Relaxed crystal structures

Fe5Pd (P6/mmm), relaxed in r2SCAN:
{"group": "P6/mmm", "cell": {"a": 4.764, "c": 4.101}, "sites": [["Pd", "1a", 0, 0, 0], ["Fe", "2c", "1/3", "2/3", 0], ["Fe", "3g", 0.5, 0, 0.5]]}

Fe2Pd (P63/mmc), relaxed in r2SCAN:
{"group": "P6_3/mmc", "cell": {"a": 4.815, "c": 7.784}, "sites": [["Pd", "4f", "1/3", "2/3", 0.0609], ["Fe", "2a", 0, 0, 0], ["Fe", "6h", 0.8319, 0.6638, 0.25]]}
